Relaxed structures from a DFT study of Zn on Cd's site at the coherent twin boundary on (111) in CdTe (F-43m)

They can include metastable forms and reference structures, such as a clean host or a free molecule. Learned potentials proposed many of the starting structures, and made any amorphous part.

A guest at one site (Cd119Te120Zn), relaxed in r2SCAN:
240
Lattice="13.9106 -8.0313 0 0 16.0625 0 0 0 37.8799" pbc="T T T"
Cd 11.603 -4.022 0.019
Cd 4.637 0 -0.004
Cd 6.946 4.01 0.019
Cd 2.319 12.059 0.019
Te 6.963 -4.019 2.835
Te 0 -0.001 2.837
Te 4.639 -0.001 2.838
Te 9.281 -0.004 2.835
Te 2.319 4.017 2.837
Te 11.585 4.012 2.835
Te 0.001 8.04 2.836
Te 4.637 8.04 2.835
Te 9.267 8.027 2.836
Te 11.616 -4.029 2.862
Te 6.932 4.002 2.862
Te 2.319 12.074 2.862
Cd 9.281 -5.358 3.785
Cd 2.319 -1.309 3.822
Cd 6.959 -1.341 3.775
Cd 11.6 -1.343 3.785
Cd 0.026 2.662 3.823
Cd 4.611 2.663 3.822
Cd 9.267 2.673 3.785
Cd 2.319 6.697 3.775
Cd 6.949 6.689 3.784
Cd 11.59 6.691 3.775
Cd 0 10.717 3.784
Cd 4.638 10.716 3.785
Te 9.301 -5.368 6.624
Te 11.618 -1.355 6.624
Te 6.962 -1.342 6.613
Te 9.247 2.664 6.625
Te 2.319 6.7 6.613
Te 6.93 6.676 6.624
Te 11.586 6.689 6.613
Te 0.002 10.739 6.624
Te 4.636 10.739 6.625
Te 2.318 -1.191 6.67
Te 0.128 2.604 6.671
Te 4.51 2.604 6.67
Cd 11.642 -6.697 7.562
Cd 9.284 -2.683 7.562
Cd 4.616 -2.631 7.563
Zn 2.319 1.339 7.564
Cd 6.906 1.334 7.563
Cd 11.593 1.339 7.558
Cd 0.028 5.314 7.563
Cd 4.609 5.314 7.563
Cd 9.264 5.349 7.562
Cd 2.319 9.381 7.562
Cd 6.956 9.37 7.558
Cd 0.021 13.43 7.564
Te 2.319 1.339 10.251
Te 11.595 -6.693 10.407
Te 4.636 -2.675 10.407
Te 9.273 -2.677 10.408
Te 6.953 1.338 10.407
Te 11.592 1.338 10.404
Te 0.002 5.352 10.407
Te 4.635 5.352 10.407
Te 9.274 5.354 10.408
Te 2.318 9.37 10.407
Te 6.955 9.37 10.405
Te 0.001 13.388 10.408
Cd 2.319 -1.307 11.313
Cd 0.027 2.661 11.313
Cd 4.61 2.662 11.314
Cd 9.274 -5.354 11.352
Cd 6.954 -1.338 11.354
Cd 11.592 -1.339 11.352
Cd 9.273 2.677 11.352
Cd 2.318 6.692 11.354
Cd 6.955 6.692 11.352
Cd 11.593 6.694 11.354
Cd 0 10.708 11.352
Cd 4.637 10.709 11.352
Te 9.276 -5.356 14.191
Te 2.318 -1.323 14.159
Te 6.956 -1.339 14.193
Te 11.596 -1.34 14.191
Te 0.013 2.67 14.159
Te 4.623 2.67 14.159
Te 9.271 2.675 14.191
Te 2.318 6.694 14.193
Te 6.952 6.692 14.191
Te 11.591 6.692 14.193
Te -0.001 10.712 14.191
Te 4.638 10.712 14.191
Cd 6.959 -4.016 15.139
Cd 11.607 -4.024 15.12
Cd 0.002 0.002 15.132
Cd 4.635 0.001 15.131
Cd 9.276 -0.002 15.139
Cd 2.318 4.014 15.131
Cd 6.94 4.007 15.12
Cd 11.589 4.015 15.139
Cd 0.001 8.035 15.139
Cd 4.636 8.035 15.139
Cd 9.271 8.029 15.139
Cd 2.318 12.064 15.12
Te 6.957 -4.016 17.979
Te 11.597 -4.019 17.964
Te 0.001 0.001 17.972
Te 4.636 0.001 17.971
Te 9.274 -0.001 17.979
Te 2.318 4.014 17.972
Te 6.95 4.013 17.964
Te 11.59 4.015 17.979
Te 0 8.033 17.979
Te 4.636 8.033 17.979
Te 9.272 8.03 17.979
Te 2.318 12.053 17.964
Cd 11.593 -6.693 18.922
Cd 4.636 -2.676 18.922
Cd 9.28 -2.681 18.92
Cd 2.318 1.339 18.923
Cd 6.954 1.339 18.922
Cd 11.592 1.338 18.927
Cd 0 5.353 18.922
Cd 4.636 5.353 18.922
Cd 9.267 5.35 18.92
Cd 2.318 9.378 18.92
Cd 6.955 9.37 18.927
Cd 0 13.386 18.922
Te 11.593 -6.693 21.763
Te 4.636 -2.677 21.763
Te 9.276 -2.679 21.762
Te 2.318 1.338 21.764
Te 6.954 1.338 21.763
Te 11.592 1.338 21.767
Te 0 5.354 21.763
Te 4.636 5.354 21.763
Te 9.271 5.353 21.762
Te 2.318 9.373 21.762
Te 6.955 9.37 21.767
Te 0 13.386 21.763
Cd 9.274 -5.355 22.713
Cd 2.318 -1.338 22.713
Cd 6.956 -1.34 22.709
Cd 11.592 -1.339 22.713
Cd 0 2.677 22.713
Cd 4.636 2.677 22.713
Cd 9.272 2.677 22.713
Cd 2.318 6.695 22.709
Cd 6.954 6.692 22.713
Cd 11.59 6.692 22.709
Cd 0 10.709 22.713
Cd 4.636 10.709 22.713
Te 9.274 -5.355 25.554
Te 2.318 -1.338 25.554
Te 6.955 -1.339 25.551
Te 11.592 -1.339 25.554
Te 0 2.676 25.554
Te 4.636 2.676 25.554
Te 9.273 2.677 25.554
Te 2.318 6.693 25.551
Te 6.955 6.692 25.554
Te 11.592 6.692 25.551
Te 0 10.708 25.554
Te 4.637 10.708 25.554
Cd 6.955 -4.015 26.506
Cd 11.592 -4.016 26.506
Cd 4.638 -0.001 26.507
Cd 9.273 -0.001 26.506
Cd 2.318 4.017 26.507
Cd 6.955 4.015 26.506
Cd 11.592 4.016 26.506
Cd 0.001 8.031 26.506
Cd 4.636 8.031 26.506
Cd 9.274 8.03 26.506
Cd 13.909 8.03 26.507
Cd 2.318 12.047 26.506
Te 6.956 -4.015 29.352
Te 11.593 -4.016 29.351
Te -0.001 -0.001 29.353
Te 4.638 -0.001 29.353
Te 9.274 -0.001 29.352
Te 2.319 4.017 29.353
Te 6.955 4.015 29.351
Te 11.592 4.016 29.353
Te 0.001 8.031 29.352
Te 4.637 8.031 29.353
Te 9.275 8.031 29.353
Te 2.319 12.047 29.351
Cd 9.274 -5.354 30.3
Cd 2.319 -1.339 30.301
Cd 6.957 -1.339 30.306
Cd 11.593 -1.339 30.3
Cd 0.001 2.677 30.301
Cd 4.637 2.677 30.301
Cd 9.274 2.677 30.3
Cd 2.319 6.693 30.306
Cd 6.956 6.692 30.3
Cd 11.592 6.692 30.306
Cd 0.001 10.708 30.3
Cd 4.637 10.708 30.3
Te 9.275 -5.354 33.14
Te 2.319 -1.339 33.142
Te 6.958 -1.34 33.147
Te 11.593 -1.339 33.14
Te 0 2.677 33.142
Te 4.638 2.677 33.142
Te 9.273 2.677 33.141
Te 2.319 6.695 33.147
Te 6.956 6.692 33.14
Te 11.59 6.691 33.147
Te 0.001 10.709 33.14
Te 4.637 10.709 33.141
Cd 11.593 -6.692 34.091
Cd 4.637 -2.678 34.091
Cd 9.278 -2.679 34.095
Cd 2.319 1.338 34.088
Cd 6.956 1.339 34.091
Cd 11.593 1.338 34.085
Cd 0 5.354 34.091
Cd 4.638 5.354 34.092
Cd 9.271 5.352 34.095
Cd 2.319 9.374 34.095
Cd 6.956 9.37 34.086
Cd 0.001 13.385 34.091
Te 11.591 -6.693 36.933
Te 4.638 -2.678 36.933
Te 9.285 -2.683 36.937
Te 2.319 1.338 36.929
Te 6.957 1.338 36.933
Te 11.593 1.338 36.925
Te 9.264 5.348 36.937
Te 0 5.355 36.933
Te 4.638 5.355 36.933
Te 2.319 9.382 36.937
Te 6.956 9.37 36.926
Te -0.001 13.384 36.933
Cd 6.96 -4.016 37.875
Cd 0.001 0 37.875
Cd 9.277 -0.003 37.875
Cd 2.319 4.015 37.876
Cd 11.588 4.015 37.875
Cd 0.002 8.035 37.875
Cd 4.636 8.035 37.875
Cd 9.272 8.029 37.875

A guest at one site (Cd119Te120Zn), relaxed in r2SCAN:
240
Lattice="13.9106 -8.0313 0 0 16.0625 0 0 0 37.8799" pbc="T T T"
Cd 6.957 -4.014 0.002
Cd 11.595 -4.018 0.002
Cd 0.001 0 -0.004
Cd 9.274 0 -0.004
Cd 11.591 4.014 0.002
Cd 0.003 8.03 0.002
Cd 4.638 8.031 -0.004
Cd 9.272 8.031 0.002
Cd 2.319 12.049 0.002
Te 6.957 -4.009 2.843
Te 11.597 -4.019 2.843
Te -0.001 0 2.838
Te 4.637 -0.004 2.833
Te 9.275 0 2.838
Te 2.315 4.018 2.833
Te 6.96 4.019 2.833
Te 11.588 4.012 2.843
Te 0.006 8.03 2.843
Te 4.637 8.033 2.838
Te 9.268 8.03 2.843
Te 2.317 12.054 2.843
Cd 9.274 -5.354 3.787
Cd 2.317 -1.331 3.796
Cd 6.957 -1.331 3.796
Cd 11.594 -1.339 3.782
Cd 0.006 2.673 3.796
Cd 4.637 2.677 3.757
Cd 9.268 2.673 3.796
Cd 2.326 6.691 3.796
Cd 6.949 6.691 3.796
Cd 11.591 6.692 3.782
Cd 0 10.709 3.787
Cd 4.637 10.711 3.782
Te 9.273 -5.353 6.629
Te 2.318 -1.321 6.638
Te 6.955 -1.321 6.638
Te 11.594 -1.339 6.622
Te 0.014 2.67 6.638
Te 4.636 2.678 6.596
Te 9.259 2.67 6.638
Te 2.332 6.685 6.638
Te 6.941 6.685 6.638
Te 11.59 6.693 6.622
Te 0 10.709 6.629
Te 4.637 10.711 6.622
Cd 11.595 -6.692 7.574
Cd 4.637 -2.673 7.57
Cd 9.273 -2.673 7.575
Cd 11.589 1.338 7.575
Cd 2.344 1.354 7.612
Cd 6.929 1.355 7.611
Cd 4.637 5.326 7.611
Cd 0.003 5.353 7.57
Cd 9.271 5.353 7.57
Cd 2.321 9.368 7.574
Cd 6.953 9.368 7.575
Cd 0.001 13.39 7.575
Te 11.617 -6.681 10.419
Te 9.25 -2.659 10.419
Te 13.905 -2.673 10.414
Te 11.565 1.35 10.419
Te 9.277 5.358 10.414
Te 2.321 9.343 10.419
Te 6.95 9.343 10.419
Te 0.021 13.403 10.419
Te 4.636 13.382 10.414
Te 2.446 1.414 10.465
Te 6.826 1.414 10.464
Te 4.636 5.207 10.464
Cd 9.272 -5.353 11.348
Cd -0.001 10.709 11.347
Cd 2.341 -1.296 11.353
Cd 6.93 -1.296 11.354
Cd 11.583 -1.333 11.357
Cd 0.047 2.678 11.353
Zn 4.636 2.678 11.358
Cd 9.224 2.678 11.354
Cd 2.342 6.652 11.354
Cd 6.929 6.653 11.354
Cd 11.598 6.698 11.357
Cd 4.635 10.701 11.357
Te 4.636 2.678 14.036
Te 9.273 -5.353 14.189
Te 2.316 -1.334 14.192
Te 6.955 -1.334 14.193
Te 11.592 -1.338 14.196
Te 0.001 2.675 14.192
Te 9.27 2.675 14.192
Te 2.321 6.693 14.192
Te 6.95 6.693 14.192
Te 11.59 6.693 14.196
Te -0.001 10.709 14.189
Te 4.636 10.711 14.196
Cd 13.908 -8.031 15.142
Cd 6.955 -4.013 15.136
Cd 11.592 -4.017 15.137
Cd 4.635 0.032 15.096
Cd 9.274 0 15.142
Cd 2.343 4.001 15.095
Cd 6.928 4.001 15.096
Cd 11.59 4.014 15.136
Cd 0.001 8.032 15.136
Cd 4.636 8.034 15.142
Cd 9.27 8.032 15.137
Cd 2.316 12.05 15.137
Te 4.636 0.015 17.943
Te 2.331 4.008 17.942
Te 6.941 4.008 17.943
Te 13.909 -8.032 17.981
Te 6.956 -4.011 17.976
Te 11.594 -4.018 17.977
Te 9.274 -0.001 17.981
Te 11.589 4.013 17.976
Te 0.003 8.03 17.976
Te 4.636 8.033 17.981
Te 9.269 8.03 17.976
Te 2.316 12.051 17.977
Cd 4.636 -2.66 18.905
Cd 9.277 -2.678 18.925
Cd 2.32 1.341 18.917
Cd 6.952 1.34 18.916
Cd 11.594 1.336 18.925
Cd 0.014 5.346 18.905
Cd 9.258 5.346 18.905
Cd 4.636 5.351 18.916
Cd 13.906 5.353 18.925
Cd 2.318 9.374 18.925
Cd 6.954 9.374 18.925
Cd 11.588 9.367 18.925
Te 4.637 -2.671 21.75
Te 0.006 5.35 21.749
Te 9.268 5.35 21.75
Te 9.275 -2.678 21.765
Te 2.32 1.339 21.757
Te 6.954 1.339 21.757
Te 11.593 1.337 21.765
Te 4.637 5.352 21.757
Te 13.909 5.353 21.765
Te 2.319 9.371 21.765
Te 6.955 9.371 21.765
Te 11.591 9.368 21.765
Cd 9.274 -5.355 22.713
Cd 2.319 -1.338 22.707
Cd 6.955 -1.338 22.707
Cd 11.599 -1.343 22.706
Cd 0.001 2.677 22.707
Cd 4.637 2.676 22.709
Cd 9.272 2.677 22.707
Cd 2.319 6.691 22.707
Cd 6.954 6.691 22.707
Cd 11.585 6.688 22.706
Cd 0 10.708 22.713
Cd 4.637 10.716 22.706
Te 2.319 -1.339 25.548
Te 6.955 -1.339 25.548
Te 11.595 -1.341 25.547
Te 0.001 2.676 25.548
Te 4.637 2.676 25.55
Te 9.274 2.676 25.548
Te 2.319 6.691 25.548
Te 6.955 6.691 25.548
Te 11.59 6.69 25.548
Te 4.637 10.71 25.548
Te 9.274 -5.355 25.553
Te 0 10.707 25.553
Cd 6.955 -4.016 26.503
Cd 11.594 -4.017 26.504
Cd 4.637 -0.001 26.503
Cd 9.276 -0.002 26.499
Cd 2.319 4.015 26.503
Cd 6.956 4.014 26.503
Cd 11.591 4.014 26.504
Cd 0.001 8.029 26.504
Cd 4.637 8.032 26.499
Cd 9.273 8.03 26.503
Cd 13.909 8.029 26.499
Cd 2.319 12.047 26.503
Te 6.956 -4.017 29.349
Te 11.593 -4.017 29.35
Te 0.001 -0.001 29.346
Te 4.638 -0.002 29.349
Te 9.275 -0.001 29.346
Te 2.319 4.014 29.349
Te 6.957 4.015 29.349
Te 11.593 4.014 29.35
Te 0.001 8.03 29.35
Te 4.638 8.03 29.346
Te 9.275 8.03 29.349
Te 2.32 12.046 29.349
Cd 9.275 -5.356 30.298
Cd 2.319 -1.339 30.298
Cd 6.958 -1.34 30.298
Cd 11.593 -1.339 30.298
Cd 0.001 2.675 30.298
Cd 4.638 2.676 30.297
Cd 9.275 2.675 30.298
Cd 2.32 6.692 30.298
Cd 6.956 6.692 30.298
Cd 11.594 6.692 30.298
Cd 0.001 10.707 30.298
Cd 4.638 10.706 30.298
Te 9.275 -5.355 33.139
Te 2.319 -1.34 33.139
Te 6.957 -1.34 33.139
Te 11.592 -1.339 33.138
Te 0.001 2.676 33.139
Te 4.638 2.676 33.138
Te 9.276 2.676 33.139
Te 2.319 6.693 33.139
Te 6.957 6.692 33.139
Te 11.595 6.693 33.138
Te 0.001 10.708 33.139
Te 4.638 10.706 33.138
Cd 11.593 -6.693 34.089
Cd 9.275 -2.678 34.089
Cd 2.32 1.337 34.086
Cd 6.957 1.338 34.086
Cd 11.594 1.338 34.089
Cd 0 5.354 34.085
Cd 4.638 5.354 34.086
Cd 9.276 5.354 34.085
Cd 2.319 9.369 34.089
Cd 6.957 9.369 34.089
Cd 0.001 13.384 34.089
Cd 4.638 13.383 34.085
Te 9.276 -2.678 36.931
Te 13.909 -2.676 36.927
Te 2.319 1.338 36.927
Te 6.956 1.338 36.927
Te 11.595 1.337 36.931
Te 4.638 5.354 36.927
Te 9.277 5.355 36.927
Te 2.319 9.371 36.931
Te 6.956 9.371 36.931
Te 11.591 9.368 36.931
Te -0.001 13.384 36.931
Te 4.638 13.382 36.927
Cd 4.638 -0.003 37.872
Cd 2.317 4.017 37.872
Cd 6.959 4.016 37.872

A guest at one site (Cd119Te120Zn), relaxed in r2SCAN:
240
Lattice="13.9106 -8.0313 0 0 16.0625 0 0 0 37.8799" pbc="T T T"
Cd 6.956 -4.008 -0.002
Cd 11.599 -4.02 -0.002
Cd 4.638 0.03 0.038
Cd 2.346 4 0.038
Cd 6.929 3.999 0.038
Cd 11.586 4.011 -0.002
Cd 0.008 8.027 -0.002
Cd 9.268 8.027 -0.003
Cd 2.319 12.054 -0.003
Te 6.954 -3.987 2.838
Te 11.619 -4.029 2.837
Te 9.279 -0.003 2.829
Te 11.567 4.002 2.837
Te 0.024 8.015 2.837
Te 4.637 8.036 2.829
Te 9.25 8.015 2.837
Te 13.907 8.028 2.829
Te 2.321 12.075 2.837
Te 4.637 0.147 2.886
Te 2.447 3.941 2.886
Te 6.828 3.942 2.886
Cd 9.275 -5.355 3.768
Cd 2.342 -1.298 3.773
Cd 6.932 -1.296 3.771
Cd 11.601 -1.344 3.77
Cd 0.049 2.675 3.773
Zn 4.638 2.677 3.778
Cd 9.226 2.676 3.772
Cd 2.344 6.651 3.772
Cd 6.931 6.652 3.773
Cd 11.584 6.688 3.77
Cd 0 10.708 3.768
Cd 4.638 10.718 3.77
Te 4.637 2.677 6.457
Te 9.274 -5.354 6.609
Te 2.321 -1.338 6.611
Te 6.954 -1.338 6.611
Te 11.592 -1.339 6.61
Te 0.002 2.678 6.611
Te 9.272 2.678 6.611
Te 2.318 6.691 6.611
Te 6.956 6.69 6.611
Te 11.592 6.693 6.61
Te 0 10.708 6.61
Te 4.637 10.708 6.61
Cd 2.345 1.354 7.519
Cd 6.93 1.353 7.52
Cd 4.637 5.324 7.518
Cd 11.593 -6.693 7.56
Cd 4.638 -2.678 7.561
Cd 9.274 -2.676 7.56
Cd 11.592 1.338 7.56
Cd 0 5.355 7.561
Cd 9.275 5.354 7.562
Cd 2.32 9.37 7.56
Cd 6.955 9.37 7.56
Cd 0 13.386 7.56
Te 11.593 -6.692 10.405
Te 4.636 -2.678 10.405
Te 9.272 -2.675 10.405
Te 2.33 1.346 10.372
Te 6.943 1.346 10.372
Te 11.59 1.339 10.404
Te 4.636 5.341 10.371
Te -0.001 5.355 10.405
Te 9.274 5.355 10.405
Te 2.318 9.368 10.405
Te 6.954 9.368 10.405
Te 0.001 13.387 10.405
Cd 2.32 -1.327 11.339
Cd 6.953 -1.327 11.339
Cd 0.011 2.673 11.339
Cd 9.262 2.673 11.339
Cd 2.327 6.685 11.339
Cd 6.945 6.685 11.339
Cd 9.273 -5.354 11.352
Cd 11.591 -1.338 11.353
Cd 4.636 2.678 11.356
Cd 11.592 6.694 11.353
Cd -0.001 10.709 11.352
Cd 4.636 10.708 11.353
Te 9.273 -5.353 14.191
Te 2.317 -1.333 14.182
Te 6.955 -1.334 14.182
Te 11.592 -1.338 14.192
Te 0.003 2.675 14.182
Te 4.636 2.678 14.191
Te 9.27 2.675 14.181
Te 2.322 6.692 14.182
Te 6.951 6.692 14.181
Te 11.591 6.693 14.192
Te -0.001 10.709 14.191
Te 4.636 10.71 14.192
Cd 6.955 -4.01 15.134
Cd 11.595 -4.018 15.134
Cd 0 0.001 15.138
Cd 4.636 -0.001 15.136
Cd 9.273 0.001 15.137
Cd 2.316 4.017 15.136
Cd 6.956 4.018 15.136
Cd 11.587 4.013 15.134
Cd 0.004 8.03 15.134
Cd 4.636 8.032 15.137
Cd 9.269 8.03 15.134
Cd 2.317 12.053 15.134
Te 6.955 -4.013 17.976
Te 11.593 -4.016 17.976
Te -0.001 0.001 17.978
Te 4.636 0 17.977
Te 9.273 0 17.978
Te 2.318 4.016 17.977
Te 6.955 4.016 17.977
Te 11.59 4.015 17.976
Te 0.001 8.031 17.976
Te 4.636 8.032 17.978
Te 9.271 8.031 17.976
Te 2.318 12.049 17.976
Cd 4.636 -2.676 18.927
Cd 9.275 -2.677 18.925
Cd 2.318 1.339 18.926
Cd 6.955 1.339 18.926
Cd 11.593 1.338 18.925
Cd -0.001 5.355 18.927
Cd 4.636 5.354 18.926
Cd 9.273 5.355 18.928
Cd 13.908 5.354 18.925
Cd 2.318 9.372 18.924
Cd 6.955 9.372 18.925
Cd 11.59 9.369 18.925
Te 11.591 -6.693 21.766
Te 4.637 -2.677 21.768
Te 9.274 -2.677 21.766
Te 2.318 1.339 21.767
Te 6.955 1.339 21.767
Te 11.592 1.339 21.766
Te 0 5.354 21.768
Te 4.637 5.354 21.767
Te 9.273 5.354 21.769
Te 2.318 9.371 21.766
Te 6.955 9.371 21.766
Te 0 13.386 21.766
Cd 9.273 -5.354 22.716
Cd 2.318 -1.338 22.716
Cd 6.956 -1.338 22.716
Cd 11.591 -1.338 22.715
Cd -0.001 2.677 22.716
Cd 4.637 2.678 22.716
Cd 9.274 2.676 22.716
Cd 2.319 6.694 22.716
Cd 6.955 6.694 22.716
Cd 11.592 6.693 22.716
Cd 0 10.709 22.716
Cd 4.636 10.708 22.715
Te 9.274 -5.354 25.557
Te 2.318 -1.338 25.557
Te 6.957 -1.338 25.557
Te 11.592 -1.339 25.556
Te 0.001 2.675 25.557
Te 4.637 2.677 25.557
Te 9.274 2.676 25.557
Te 2.32 6.693 25.557
Te 6.954 6.693 25.557
Te 11.593 6.693 25.556
Te 0 10.708 25.557
Te 4.637 10.708 25.556
Cd 6.955 -4.015 26.508
Cd 11.593 -4.016 26.508
Cd -0.001 -0.001 26.514
Cd 4.637 0 26.509
Cd 9.275 -0.001 26.514
Cd 2.318 4.016 26.509
Cd 6.956 4.016 26.509
Cd 11.592 4.016 26.508
Cd 0.001 8.03 26.508
Cd 4.637 8.032 26.514
Cd 9.274 8.03 26.508
Cd 2.319 12.047 26.508
Te 6.956 -4.015 29.354
Te 11.594 -4.016 29.354
Te 4.638 -0.001 29.355
Te 9.277 -0.002 29.361
Te 2.319 4.015 29.356
Te 6.957 4.015 29.355
Te 11.592 4.015 29.354
Te 0.001 8.03 29.354
Te 4.638 8.034 29.361
Te 9.274 8.03 29.354
Te 13.909 8.029 29.361
Te 2.32 12.047 29.354
Cd 9.275 -5.355 30.3
Cd 2.32 -1.339 30.306
Cd 6.956 -1.339 30.306
Cd 11.597 -1.341 30.31
Cd 0.001 2.677 30.306
Cd 4.638 2.677 30.303
Cd 9.275 2.677 30.306
Cd 2.319 6.692 30.306
Cd 6.957 6.692 30.306
Cd 11.589 6.69 30.31
Cd 0.001 10.708 30.3
Cd 4.638 10.712 30.31
Te 9.275 -5.355 33.14
Te 2.318 -1.34 33.147
Te 6.957 -1.34 33.147
Te 0 2.676 33.147
Te 4.638 2.676 33.143
Te 9.276 2.676 33.147
Te 2.319 6.693 33.146
Te 6.956 6.693 33.147
Te 0.001 10.708 33.14
Te 11.604 -1.345 33.151
Te 11.582 6.686 33.151
Te 4.638 10.72 33.151
Cd 4.638 -2.666 34.112
Cd 9.279 -2.678 34.088
Cd 2.319 1.338 34.09
Cd 6.956 1.338 34.09
Cd 11.596 1.335 34.089
Cd 0.012 5.348 34.113
Cd 9.264 5.348 34.113
Cd 4.638 5.353 34.09
Cd 13.908 5.353 34.089
Cd 2.321 9.373 34.089
Cd 6.955 9.373 34.089
Cd 11.591 9.366 34.089
Te 9.281 -2.681 36.929
Te 2.318 1.337 36.931
Te 6.958 1.337 36.931
Te 11.599 1.334 36.929
Te 4.637 5.355 36.931
Te 13.904 5.35 36.929
Te 2.32 9.377 36.929
Te 6.955 9.377 36.929
Te 11.587 9.365 36.929
Te 4.638 -2.65 36.956
Te 0.025 5.34 36.956
Te 9.25 5.339 36.956
Cd 9.278 -0.003 37.871
Cd 4.638 8.034 37.87
Cd 13.909 8.029 37.87
